Relaxed structures from a DFT study of these cases:
- MoCl5 adsorbed on a full inhibitor layer of CF3C2H4SH (bound by CF3C2H4SH + OH* → C3H4SF3* + H2O; 2.7 per nm²) on amorphous Al2O3 with 7.2 OH per nm²
- the reaction MoCl5 → MoCl4* + Cl* at a full inhibitor layer of CF3C2H4SH (bound by CF3C2H4SH + OH* → C3H4SF3* + H2O; 2.7 per nm²) on amorphous Al2O3 with 7.2 OH per nm²
- the reaction O-H* + MoCl5 → O-MoCl4* + HCl at a full inhibitor layer of CF3C2H4SH (bound by CF3C2H4SH + OH* → C3H4SF3* + H2O; 2.7 per nm²) on amorphous Al2O3 with 7.2 OH per nm²
- the reaction [C3H4F3S]* + MoCl5 → Cl* + [C3H4F3S]MoCl4 at a full inhibitor layer of CF3C2H4SH (bound by CF3C2H4SH + OH* → C3H4SF3* + H2O; 2.7 per nm²) on amorphous Al2O3 with 7.2 OH per nm²
- MoCl5 adsorbed on a full inhibitor layer of CF3C2H4SH (bound by CF3C2H4SH + OH* → C3H4SF3* + H2O; 2.7 per nm²), less one molecule per cell, on amorphous Al2O3 with 7.2 OH per nm²
- the reaction [C3H4F3S]* + MoCl5 → Cl* + [C3H4F3S]MoCl4 at a full inhibitor layer of CF3C2H4SH (bound by CF3C2H4SH + OH* → C3H4SF3* + H2O; 2.7 per nm²), less one molecule per cell, on amorphous Al2O3 with 7.2 OH per nm²
- the reaction MoCl5 → MoCl4* + Cl* at a full inhibitor layer of CF3C2H4SH (bound by CF3C2H4SH + OH* → C3H4SF3* + H2O; 2.7 per nm²), less one molecule per cell, on amorphous Al2O3 with 7.2 OH per nm²
- the reaction O-H* + MoCl5 → O-MoCl4* + HCl at a full inhibitor layer of CF3C2H4SH (bound by CF3C2H4SH + OH* → C3H4SF3* + H2O; 2.7 per nm²), less one molecule per cell, on amorphous Al2O3 with 7.2 OH per nm²

They can include metastable forms and reference structures, such as a clean host or a free molecule. Learned potentials proposed many of the starting structures, and made any amorphous part.

A slab (Al36C9Cl5F9H23MoO58S3, net moment 1 μB), relaxed in r2SCAN+rVV10 with the first 52 atoms held:
144
Lattice="10.3634 0 0 -0.0736 10.699 0 0 0 30" pbc="T T F"
H 0.559 4.656 6
H 9.607 0.713 6.199
H 5.632 10.403 6.731
O 0.467 5.129 6.829
O 9.748 10.666 6.761
H 9.216 6.821 7.071
O 5.081 10.394 7.52
H 5.85 3.325 7.611
H 1.074 0.032 7.696
O 8.667 6.339 7.703
O 9.895 2.857 7.856
O 7.309 9.059 7.923
O 7.394 1.112 8.008
O 5.21 2.731 8.013
O 2.407 3.369 8.13
Al 9.449 4.684 8.081
Al 1.776 5.05 8.104
O 2.843 6.349 8.106
Al 8.641 10.293 8.097
O 1.708 0.529 8.281
Al 1.059 2.227 8.485
Al 5.694 1.061 8.626
O 7.882 4.029 8.639
O 9.609 8.793 8.656
Al 8.473 2.212 8.85
Al 5.698 9.097 8.78
Al 8.071 7.672 8.858
O 3.776 9.044 9.201
Al 3.864 3.176 9.336
O 0.419 4.942 9.326
O 9.387 0.712 9.424
Al 3.141 7.388 9.432
O 4.031 1.361 9.509
O 6.329 7.542 9.528
Al 2.936 10.63 9.5
O 5.972 10.427 9.972
Al 6.879 4.149 10.114
O 0.801 2.328 10.245
O 5.134 4.168 10.174
Al 10.305 8.272 10.16
O 1.593 7.613 10.329
O 9.011 7.104 10.36
O 7.605 2.534 10.503
O 2.728 4.054 10.619
Al 0.226 0.58 10.739
O 4.096 6.629 10.674
Al 0.954 4.024 10.781
O 1.936 10.629 10.955
O 7.274 5.504 11.122
Al 5.875 6.843 11.183
O 9.971 9.604 11.252
Al 4.009 4.947 11.604
Al 5.885 10.115 11.643
Al 8.88 5.941 11.713
O 10.082 4.604 11.939
Al 8.005 1.821 12.098
Al 2.01 7.27 12.076
O 9.712 1.268 12.204
O 6.395 8.458 12.214
O 4.39 10.544 12.523
O 6.869 0.554 12.581
O 2.505 5.648 12.591
O 5.248 5.973 12.607
O 0.327 7.466 12.696
Al 2.559 10.422 12.676
O 4.441 3.625 12.862
Al 10.12 9.161 12.898
O 2.785 8.54 13.033
O 7.57 3.117 13.169
O 2.321 1.452 13.348
O 8.659 5.972 13.528
O 0.92 10.247 13.519
Al 0.39 1.236 13.714
Al 5.998 3.361 13.814
Al 9.745 4.422 13.814
Al 3.503 2.559 13.895
Al 7.135 8.551 13.894
Al 5.402 0.239 14.035
O 8.881 8.642 13.994
O 0.132 2.903 14.2
Al 2.312 5.381 14.326
Al 5.202 6.176 14.3
O 5.078 1.904 14.505
Al 10.025 7.091 14.473
O 0.624 5.56 14.563
O 6.54 7.184 14.813
O 6.682 10.042 14.798
O 6.06 4.749 14.922
O 3.551 6.602 14.868
Al 2.903 8.341 14.858
O 9.499 0.838 15.031
O 2.769 3.784 15.002
O 3.95 9.859 14.975
Al 7.683 5.66 15.196
O 1.111 8.086 15.243
O 8.702 4.209 15.352
Al 9.344 2.588 15.683
H 2.094 3.447 15.682
Al 8.089 0.082 15.778
O 8.975 6.762 15.93
H 4.032 10.157 15.911
H 0.85 8.639 16.002
O 7.751 1.771 16.353
H 8.804 7.465 16.587
H 5.538 7.601 16.884
H 7.074 2.096 16.953
H 4.345 5.369 16.993
Cl 1.423 10.491 17.144
S 0.688 2.847 17.217
H 0.078 5.189 17.182
F 7.079 5.637 17.344
S 3.288 8.153 17.49
S 8.173 9.361 17.461
Cl 4.769 0.555 17.586
C 4.905 7.35 17.734
C 0.456 4.507 17.946
C 4.749 5.84 17.891
F 6.034 3.853 18.044
C 6.064 5.182 18.198
H 1.448 4.842 18.255
H 9.132 0.732 18.352
H 5.364 7.782 18.621
H 4.083 5.598 18.723
H 8.868 4.229 18.84
C 8.808 10.46 18.782
Mo 2.944 10.166 18.933
C 9.889 4.462 19.146
F 9.466 6.797 19.093
H 9.73 10.025 19.161
F 6.514 5.449 19.418
H 6.845 0.017 19.476
Cl 2.599 1.539 19.735
H 10.2 3.694 19.856
C 9.863 5.771 19.885
C 7.776 10.604 19.889
F 7.862 2.259 20.019
Cl 1.343 9.206 20.242
Cl 4.561 9.338 20.317
F 0.72 6.097 20.359
H 7.773 9.728 20.54
C 8.106 1.123 20.729
F 9.025 5.74 20.934
F 9.383 1.208 21.154
F 7.316 1.167 21.811

A slab (Al36C9Cl5F9H23MoO58S3, net moment 1 μB), relaxed in r2SCAN+rVV10 with the first 52 atoms held:
144
Lattice="10.3634 0 0 -0.0736 10.699 0 0 0 30" pbc="T T F"
H 0.559 4.656 6
H 9.607 0.713 6.199
H 5.632 10.403 6.731
O 0.467 5.129 6.829
O 9.748 10.666 6.761
H 9.216 6.821 7.071
O 5.081 10.394 7.52
H 5.85 3.325 7.611
H 1.074 0.032 7.696
O 8.667 6.339 7.703
O 9.895 2.857 7.856
O 7.309 9.059 7.923
O 7.394 1.112 8.008
O 5.21 2.731 8.013
O 2.407 3.369 8.13
Al 9.449 4.684 8.081
Al 1.776 5.05 8.104
O 2.843 6.349 8.106
Al 8.641 10.293 8.097
O 1.708 0.529 8.281
Al 1.059 2.227 8.485
Al 5.694 1.061 8.626
O 7.882 4.029 8.639
O 9.609 8.793 8.656
Al 8.473 2.212 8.85
Al 5.698 9.097 8.78
Al 8.071 7.672 8.858
O 3.776 9.044 9.201
Al 3.864 3.176 9.336
O 0.419 4.942 9.326
O 9.387 0.712 9.424
Al 3.141 7.388 9.432
O 4.031 1.361 9.509
O 6.329 7.542 9.528
Al 2.936 10.63 9.5
O 5.972 10.427 9.972
Al 6.879 4.149 10.114
O 0.801 2.328 10.245
O 5.134 4.168 10.174
Al 10.305 8.272 10.16
O 1.593 7.613 10.329
O 9.011 7.104 10.36
O 7.605 2.534 10.503
O 2.728 4.054 10.619
Al 0.226 0.58 10.739
O 4.096 6.629 10.674
Al 0.954 4.024 10.781
O 1.936 10.629 10.955
O 7.274 5.504 11.122
Al 5.875 6.843 11.183
O 9.971 9.604 11.252
Al 4.009 4.947 11.604
Al 5.885 10.115 11.642
Al 8.88 5.94 11.712
O 10.083 4.603 11.94
Al 8.005 1.82 12.098
Al 2.011 7.269 12.075
O 9.713 1.264 12.211
O 6.395 8.459 12.215
O 4.391 10.548 12.519
O 6.869 0.552 12.581
O 2.504 5.648 12.593
O 5.248 5.973 12.606
O 0.331 7.466 12.699
Al 2.56 10.423 12.676
O 4.435 3.63 12.863
Al 10.123 9.159 12.897
O 2.789 8.54 13.027
O 7.567 3.119 13.163
O 2.319 1.452 13.352
O 8.661 5.974 13.523
O 0.922 10.244 13.522
Al 0.388 1.23 13.726
Al 5.997 3.364 13.809
Al 9.746 4.423 13.814
Al 3.501 2.559 13.895
Al 7.139 8.555 13.894
Al 5.41 0.241 14.031
O 8.886 8.642 13.994
O 0.126 2.9 14.206
Al 2.31 5.383 14.327
Al 5.202 6.178 14.299
O 5.079 1.906 14.497
Al 10.026 7.093 14.478
O 0.623 5.561 14.567
O 6.54 7.187 14.81
O 6.691 10.045 14.8
O 6.06 4.75 14.92
O 3.552 6.601 14.869
Al 2.91 8.341 14.85
O 2.762 3.782 15.005
O 3.959 9.852 14.962
O 9.514 0.83 15.063
Al 7.685 5.665 15.185
O 1.122 8.085 15.248
O 8.701 4.217 15.344
Al 9.338 2.595 15.684
H 2.085 3.452 15.677
Al 8.084 0.096 15.796
O 8.966 6.77 15.933
H 4.047 10.155 15.897
H 0.872 8.638 16.01
O 7.714 1.797 16.292
H 8.741 7.505 16.544
H 6.986 2.136 16.821
H 5.57 7.572 16.904
H 4.34 5.357 16.974
Cl 1.49 10.514 17.134
H 10.28 5.17 17.242
S 0.616 2.849 17.269
F 7.073 5.589 17.361
Cl 4.818 0.596 17.505
S 3.331 8.171 17.499
S 8.016 9.328 17.464
C 4.924 7.322 17.744
C 4.739 5.814 17.88
F 6.002 3.811 18.033
C 0.35 4.508 17.991
C 6.045 5.141 18.196
H 1.34 4.885 18.256
H 5.385 7.732 18.64
H 8.293 1.446 18.735
H 4.061 5.572 18.703
H 9.838 10.297 18.726
C 8.795 10.071 18.938
Mo 3.048 10.206 18.914
H 8.822 4.138 18.988
F 9.289 6.749 19.121
C 9.841 4.442 19.236
C 8.131 0.611 19.419
F 6.48 5.392 19.425
H 7.056 0.427 19.493
Cl 2.724 1.596 19.696
H 8.763 9.284 19.692
C 9.768 5.773 19.934
H 10.235 3.719 19.953
Cl 4.75 9.448 20.236
Cl 1.476 9.294 20.273
F 0.62 6.182 20.35
C 8.612 1.059 20.772
F 9.939 1.314 20.781
F 8.969 5.736 21.011
F 7.992 2.195 21.154
F 8.383 0.138 21.724

A slab (Al36C9F9H23O58S3), relaxed in r2SCAN+rVV10 with the first 52 atoms held:
138
Lattice="10.3634 0 0 -0.0736 10.699 0 0 0 30" pbc="T T F"
H 0.559 4.656 6
H 9.607 0.713 6.199
H 5.632 10.403 6.731
O 0.467 5.129 6.829
O 9.748 10.666 6.761
H 9.216 6.821 7.071
O 5.081 10.394 7.52
H 5.85 3.325 7.611
H 1.074 0.032 7.696
O 8.667 6.339 7.703
O 9.895 2.857 7.856
O 7.309 9.059 7.923
O 7.394 1.112 8.008
O 5.21 2.731 8.013
O 2.407 3.369 8.13
Al 9.449 4.684 8.081
Al 1.776 5.05 8.104
O 2.843 6.349 8.106
Al 8.641 10.293 8.097
O 1.708 0.529 8.281
Al 1.059 2.227 8.485
Al 5.694 1.061 8.626
O 7.882 4.029 8.639
O 9.609 8.793 8.656
Al 8.473 2.212 8.85
Al 5.698 9.097 8.78
Al 8.071 7.672 8.858
O 3.776 9.044 9.201
Al 3.864 3.176 9.336
O 0.419 4.942 9.326
O 9.387 0.712 9.424
Al 3.141 7.388 9.432
O 4.031 1.361 9.509
O 6.329 7.542 9.528
Al 2.936 10.63 9.5
O 5.972 10.427 9.972
Al 6.879 4.149 10.114
O 0.801 2.328 10.245
O 5.134 4.168 10.174
Al 10.305 8.272 10.16
O 1.593 7.613 10.329
O 9.011 7.104 10.36
O 7.605 2.534 10.503
O 2.728 4.054 10.619
Al 0.226 0.58 10.739
O 4.096 6.629 10.674
Al 0.954 4.024 10.781
O 1.936 10.629 10.955
O 7.274 5.504 11.122
Al 5.875 6.843 11.183
O 9.971 9.604 11.252
Al 4.009 4.947 11.604
Al 5.879 10.119 11.644
Al 8.88 5.94 11.707
O 10.072 4.598 11.932
Al 8.004 1.819 12.098
Al 2.011 7.279 12.086
O 9.708 1.261 12.204
O 6.38 8.464 12.219
O 4.39 10.557 12.518
O 6.868 0.55 12.598
O 2.491 5.645 12.577
O 5.252 5.964 12.604
O 0.318 7.468 12.693
Al 2.561 10.408 12.686
O 4.449 3.615 12.852
Al 10.111 9.164 12.897
O 2.778 8.539 13.065
O 7.576 3.116 13.172
O 2.317 1.449 13.351
O 8.644 5.964 13.519
O 0.917 10.241 13.518
Al 0.398 1.232 13.706
Al 6.001 3.366 13.812
Al 9.722 4.412 13.804
Al 3.501 2.56 13.884
Al 7.117 8.557 13.9
Al 5.406 0.251 14.037
O 8.861 8.642 13.976
O 0.114 2.898 14.183
Al 2.294 5.385 14.312
Al 5.194 6.17 14.298
Al 10.002 7.079 14.447
O 5.079 1.916 14.526
O 0.601 5.541 14.552
O 3.549 6.574 14.845
O 6.527 7.188 14.812
O 6.683 10.049 14.839
O 6.064 4.748 14.923
Al 2.902 8.333 14.923
O 3.961 9.936 14.944
O 9.543 0.823 15.049
O 2.752 3.78 14.981
Al 7.677 5.665 15.191
O 1.069 8.056 15.232
O 8.699 4.21 15.369
Al 9.369 2.587 15.677
H 2.075 3.437 15.653
Al 8.13 0.071 15.769
O 8.962 6.768 15.927
H 3.961 10.056 15.917
H 1.01 7.957 16.196
O 7.764 1.767 16.323
H 8.742 7.538 16.497
H 7.077 2.146 16.875
H 4.203 5.671 16.961
H 5.434 7.895 16.954
S 0.707 2.759 17.21
H 0.033 5.089 17.213
S 3.099 8.453 17.31
F 6.907 5.837 17.365
S 8.339 9.417 17.507
H 0.256 10.28 17.518
C 4.695 7.65 17.718
C 4.574 6.135 17.875
C 0.444 4.408 17.959
F 5.805 4.124 18.133
C 5.874 5.466 18.223
C 9.807 10.249 18.246
H 1.426 4.773 18.265
H 9.599 0.58 18.465
H 3.874 5.888 18.676
H 5.036 8.095 18.654
H 8.89 3.983 18.874
F 9.193 6.571 19.059
C 9.89 4.31 19.17
H 0.41 8.612 19.297
F 6.317 5.769 19.44
C 10.256 9.546 19.517
F 1.982 0.099 19.602
H 10.276 3.592 19.896
C 9.738 5.633 19.869
H 9.406 9.319 20.164
F 0.562 6.129 20.282
C 0.833 10.413 20.312
F 0.3 0.848 20.743
F 8.949 5.543 20.952
F 1.283 9.772 21.406

A slab (Al36C9F9H23O58S3), relaxed in r2SCAN+rVV10 with the first 52 atoms held:
138
Lattice="10.3634 0 0 -0.0736 10.699 0 0 0 30" pbc="T T F"
H 0.559 4.656 6
H 9.607 0.713 6.199
H 5.632 10.403 6.731
O 0.467 5.129 6.829
O 9.748 10.666 6.761
H 9.216 6.821 7.071
O 5.081 10.394 7.52
H 5.85 3.325 7.611
H 1.074 0.032 7.696
O 8.667 6.339 7.703
O 9.895 2.857 7.856
O 7.309 9.059 7.923
O 7.394 1.112 8.008
O 5.21 2.731 8.013
O 2.407 3.369 8.13
Al 9.449 4.684 8.081
Al 1.776 5.05 8.104
O 2.843 6.349 8.106
Al 8.641 10.293 8.097
O 1.708 0.529 8.281
Al 1.059 2.227 8.485
Al 5.694 1.061 8.626
O 7.882 4.029 8.639
O 9.609 8.793 8.656
Al 8.473 2.212 8.85
Al 5.698 9.097 8.78
Al 8.071 7.672 8.858
O 3.776 9.044 9.201
Al 3.864 3.176 9.336
O 0.419 4.942 9.326
O 9.387 0.712 9.424
Al 3.141 7.388 9.432
O 4.031 1.361 9.509
O 6.329 7.542 9.528
Al 2.936 10.63 9.5
O 5.972 10.427 9.972
Al 6.879 4.149 10.114
O 0.801 2.328 10.245
O 5.134 4.168 10.174
Al 10.305 8.272 10.16
O 1.593 7.613 10.329
O 9.011 7.104 10.36
O 7.605 2.534 10.503
O 2.728 4.054 10.619
Al 0.226 0.58 10.739
O 4.096 6.629 10.674
Al 0.954 4.024 10.781
O 1.936 10.629 10.955
O 7.274 5.504 11.122
Al 5.875 6.843 11.183
O 9.971 9.604 11.252
Al 4.009 4.947 11.604
Al 5.879 10.119 11.642
Al 8.881 5.939 11.705
O 10.07 4.594 11.932
Al 8.005 1.819 12.098
Al 2.009 7.277 12.086
O 9.708 1.261 12.207
O 6.381 8.464 12.215
O 4.387 10.555 12.51
O 6.864 0.554 12.594
O 2.491 5.643 12.58
O 5.249 5.967 12.606
O 0.315 7.464 12.692
Al 2.559 10.406 12.687
O 4.454 3.617 12.847
Al 10.11 9.161 12.897
O 2.775 8.535 13.066
O 7.581 3.118 13.173
O 2.313 1.449 13.342
O 8.641 5.959 13.516
O 0.916 10.238 13.522
Al 0.393 1.228 13.714
Al 6.005 3.365 13.814
Al 9.717 4.404 13.802
Al 3.505 2.555 13.865
Al 7.114 8.555 13.896
Al 5.4 0.25 14.032
O 8.858 8.637 13.973
O 0.111 2.894 14.195
Al 2.29 5.383 14.314
Al 5.188 6.17 14.302
Al 9.998 7.076 14.448
O 5.076 1.916 14.517
O 0.596 5.536 14.548
O 6.524 7.186 14.807
O 6.676 10.047 14.828
O 6.062 4.747 14.926
O 3.543 6.57 14.855
Al 2.894 8.337 14.926
O 3.948 9.95 14.93
O 2.742 3.767 14.971
O 9.528 0.818 15.052
Al 7.676 5.664 15.175
O 1.063 8.045 15.234
O 8.697 4.211 15.369
H 2.059 3.395 15.606
Al 9.353 2.584 15.682
Al 8.112 0.073 15.772
O 8.951 6.767 15.925
H 3.933 10.075 15.903
H 1.004 7.948 16.199
O 7.736 1.773 16.301
H 8.693 7.539 16.477
H 7.079 2.133 16.9
H 5.423 7.937 16.92
H 0.363 5.081 16.998
H 4.211 5.713 17.044
S 0.653 2.686 17.251
S 3.091 8.503 17.302
F 6.903 5.875 17.408
S 8.175 9.39 17.499
C 4.699 7.726 17.708
C 0.64 4.425 17.824
C 4.582 6.221 17.935
H 9.943 0.32 18.137
H 1.665 4.651 18.126
H 0.141 9.37 18.165
F 5.812 4.233 18.326
C 5.886 5.576 18.31
C 9.646 9.991 18.424
H 5.059 8.212 18.615
H 9.02 4.564 18.679
F 10.094 6.99 18.698
H 3.885 6.01 18.75
C 10.062 4.639 18.999
F 6.355 5.972 19.493
C 10.257 5.999 19.61
H 10.234 3.898 19.782
C 9.362 9.906 19.915
F 1.129 6.151 20.125
H 9.064 8.896 20.201
H 8.558 10.588 20.197
F 0.723 0.814 20.472
F 1.24 9.428 20.507
F 9.38 6.241 20.602
C 0.21 10.264 20.736
F -0.061 10.211 22.054

A slab (Al36C9Cl5F9H23MoO58S3, net moment 1 μB), relaxed in r2SCAN+rVV10 with the first 52 atoms held:
144
Lattice="10.3634 0 0 -0.0736 10.699 0 0 0 30" pbc="T T F"
H 0.559 4.656 6
H 9.607 0.713 6.199
H 5.632 10.403 6.731
O 0.467 5.129 6.829
O 9.748 10.666 6.761
H 9.216 6.821 7.071
O 5.081 10.394 7.52
H 5.85 3.325 7.611
H 1.074 0.032 7.696
O 8.667 6.339 7.703
O 9.895 2.857 7.856
O 7.309 9.059 7.923
O 7.394 1.112 8.008
O 5.21 2.731 8.013
O 2.407 3.369 8.13
Al 9.449 4.684 8.081
Al 1.776 5.05 8.104
O 2.843 6.349 8.106
Al 8.641 10.293 8.097
O 1.708 0.529 8.281
Al 1.059 2.227 8.485
Al 5.694 1.061 8.626
O 7.882 4.029 8.639
O 9.609 8.793 8.656
Al 8.473 2.212 8.85
Al 5.698 9.097 8.78
Al 8.071 7.672 8.858
O 3.776 9.044 9.201
Al 3.864 3.176 9.336
O 0.419 4.942 9.326
O 9.387 0.712 9.424
Al 3.141 7.388 9.432
O 4.031 1.361 9.509
O 6.329 7.542 9.528
Al 2.936 10.63 9.5
O 5.972 10.427 9.972
Al 6.879 4.149 10.114
O 0.801 2.328 10.245
O 5.134 4.168 10.174
Al 10.305 8.272 10.16
O 1.593 7.613 10.329
O 9.011 7.104 10.36
O 7.605 2.534 10.503
O 2.728 4.054 10.619
Al 0.226 0.58 10.739
O 4.096 6.629 10.674
Al 0.954 4.024 10.781
O 1.936 10.629 10.955
O 7.274 5.504 11.122
Al 5.875 6.843 11.183
O 9.971 9.604 11.252
Al 4.009 4.947 11.604
Al 5.903 10.104 11.642
Al 8.873 5.94 11.707
O 10.084 4.609 11.943
Al 7.998 1.819 12.103
Al 1.996 7.276 12.072
O 9.719 1.294 12.202
O 6.417 8.45 12.219
O 4.41 10.533 12.506
O 6.9 0.517 12.603
O 2.474 5.645 12.563
O 5.244 5.976 12.603
O 0.329 7.496 12.733
Al 2.57 10.427 12.683
O 4.433 3.637 12.867
Al 10.12 9.185 12.908
O 2.772 8.545 13.019
O 7.534 3.115 13.148
O 2.32 1.467 13.292
O 8.662 6 13.512
O 0.908 10.276 13.546
Al 0.403 1.282 13.699
Al 5.983 3.35 13.831
Al 9.781 4.447 13.807
Al 3.493 2.557 13.883
Al 7.135 8.543 13.91
Al 5.416 0.231 14.034
O 8.889 8.686 14.039
O 0.231 2.955 14.232
Al 2.298 5.39 14.296
Al 5.191 6.165 14.296
O 5.055 1.886 14.481
Al 10.025 7.122 14.514
O 0.622 5.6 14.581
O 3.533 6.602 14.807
O 6.518 7.183 14.816
Al 2.917 8.337 14.836
O 6.673 10.017 14.849
O 6.066 4.753 14.914
O 3.885 9.918 14.92
O 9.417 0.975 14.986
O 2.773 3.809 14.959
Al 7.676 5.654 15.127
O 8.703 4.206 15.293
O 1.143 8.123 15.316
Al 9.458 2.666 15.713
H 2.225 3.523 15.73
H 3.558 10.426 15.708
Al 8.156 0.026 15.762
O 8.916 6.745 15.935
H 0.879 8.584 16.132
H 8.698 7.496 16.538
Cl 7.322 1.824 16.759
Cl 2.288 0.552 16.854
H 4.387 5.889 16.921
H 4.972 8.506 17.077
S 8.997 9.422 17.301
H 9.926 5.248 17.424
S 3.704 8.174 17.385
S 0.429 2.995 17.489
Cl 4.112 3.137 17.599
F 6.676 5.411 17.633
C 3.995 6.416 17.786
H 2.996 6.026 17.967
C 10.044 4.505 18.209
F 0.942 7.097 18.226
F 6.717 7.477 18.273
O 5.043 0.254 18.544
H 9.057 4.267 18.607
C 6.338 6.242 18.673
H 7.197 10.152 18.747
Mo 3.674 1.157 18.791
H 9.073 1.249 18.866
C 8.247 9.915 18.907
C 4.875 6.169 19.002
H 1.635 4.738 19.136
C 0.596 5.024 19.32
H 4.687 5.159 19.375
C 0.568 6.523 19.412
C 9.069 0.381 19.526
H 8.311 9.03 19.536
H 10.108 0.12 19.723
F 7.106 5.898 19.703
F 9.71 7.01 19.691
H 4.678 6.878 19.808
Cl 2.185 10.483 20.002
H 0.326 4.618 20.296
F 1.416 6.99 20.339
F 7.166 1.203 20.671
Cl 3.989 2.412 20.697
C 8.449 0.813 20.824
F 9.117 1.857 21.355
F 8.377 10.528 21.745

A slab (Al36C9Cl4F9H22MoO58S3, net moment 1 μB), relaxed in r2SCAN+rVV10 with the first 52 atoms held:
142
Lattice="10.3634 0 0 -0.0736 10.699 0 0 0 30" pbc="T T F"
H 0.559 4.656 6
H 9.607 0.713 6.199
H 5.632 10.403 6.731
O 0.467 5.129 6.829
O 9.748 10.666 6.761
H 9.216 6.821 7.071
O 5.081 10.394 7.52
H 5.85 3.325 7.611
H 1.074 0.032 7.696
O 8.667 6.339 7.703
O 9.895 2.857 7.856
O 7.309 9.059 7.923
O 7.394 1.112 8.008
O 5.21 2.731 8.013
O 2.407 3.369 8.13
Al 9.449 4.684 8.081
Al 1.776 5.05 8.104
O 2.843 6.349 8.106
Al 8.641 10.293 8.097
O 1.708 0.529 8.281
Al 1.059 2.227 8.485
Al 5.694 1.061 8.626
O 7.882 4.029 8.639
O 9.609 8.793 8.656
Al 8.473 2.212 8.85
Al 5.698 9.097 8.78
Al 8.071 7.672 8.858
O 3.776 9.044 9.201
Al 3.864 3.176 9.336
O 0.419 4.942 9.326
O 9.387 0.712 9.424
Al 3.141 7.388 9.432
O 4.031 1.361 9.509
O 6.329 7.542 9.528
Al 2.936 10.63 9.5
O 5.972 10.427 9.972
Al 6.879 4.149 10.114
O 0.801 2.328 10.245
O 5.134 4.168 10.174
Al 10.305 8.272 10.16
O 1.593 7.613 10.329
O 9.011 7.104 10.36
O 7.605 2.534 10.503
O 2.728 4.054 10.619
Al 0.226 0.58 10.739
O 4.096 6.629 10.674
Al 0.954 4.024 10.781
O 1.936 10.629 10.955
O 7.274 5.504 11.122
Al 5.875 6.843 11.183
O 9.971 9.604 11.252
Al 4.009 4.947 11.604
Al 5.914 10.118 11.641
Al 8.886 5.94 11.707
O 10.049 4.545 11.938
Al 7.998 1.838 12.107
Al 1.976 7.257 12.075
O 9.723 1.32 12.177
O 6.385 8.456 12.2
O 4.403 10.526 12.482
O 6.884 0.557 12.614
O 2.473 5.633 12.576
O 5.224 5.993 12.619
O 0.269 7.436 12.652
Al 2.588 10.394 12.698
O 4.51 3.62 12.819
Al 10.12 9.163 12.927
O 7.637 3.201 13.133
O 2.685 8.55 13.055
O 2.365 1.531 13.193
Al 0.573 1.391 13.479
O 8.597 5.938 13.508
O 0.853 10.361 13.564
Al 3.553 2.594 13.846
Al 6.05 3.374 13.811
Al 9.591 4.31 13.789
Al 7.087 8.522 13.888
O 8.826 8.623 13.949
Al 5.353 0.235 14.028
O 0.016 2.779 14.303
Al 2.236 5.372 14.313
Al 5.129 6.168 14.323
Al 9.939 7.015 14.422
O 5.103 1.917 14.489
O 0.534 5.471 14.508
O 6.485 7.167 14.812
O 3.729 10.093 14.834
O 2.727 3.76 14.92
O 6.032 4.747 14.92
O 3.469 6.593 14.855
Al 2.782 8.349 14.934
O 6.508 9.924 14.853
O 0.934 8.096 15.132
Al 7.617 5.665 15.171
O 8.635 4.215 15.377
O 8.502 1.286 15.535
H 2.105 3.402 15.661
H 3.587 10.312 15.78
Al 9.368 2.713 15.886
O 8.906 6.709 15.906
H 0.612 8.512 15.954
Al 7.592 10.641 16.103
H 8.761 7.377 16.606
H 5.262 8.203 16.778
S 0.861 2.802 17.209
S 2.897 8.625 17.224
S 8.995 9.322 17.231
O 6.386 0.541 17.282
H 10.3 5.044 17.406
Cl 4.64 3.463 17.626
H 1.678 5.007 17.693
F 6.812 6.235 17.657
C 4.638 8.273 17.673
C 0.735 4.5 17.914
H 4.261 6.155 17.96
Cl 7.801 3.08 18.187
H 4.997 9.113 18.267
Mo 5.852 1.715 18.459
C 4.718 6.992 18.49
H 8.92 0.53 18.71
C 6.136 6.603 18.803
H 0.864 10.494 18.764
C 9.087 10.174 18.852
Cl 3.845 0.759 19.039
F 6.844 7.61 19.338
C 0.504 4.459 19.416
F 9.671 6.508 19.411
H 4.189 7.109 19.438
C 0.123 10.043 19.427
H 8.345 9.724 19.511
F 6.218 5.565 19.637
H 0.397 8.998 19.577
H 9.963 3.899 19.658
F 1.44 6.609 19.779
H 1.34 3.981 19.93
C 0.341 5.843 19.982
F 0.05 1.369 20.646
Cl 6.544 1.424 20.593
C 0.296 0.044 20.757
F 0.114 5.823 21.303
F 1.447 10.611 21.292
F 9.703 10.258 21.653
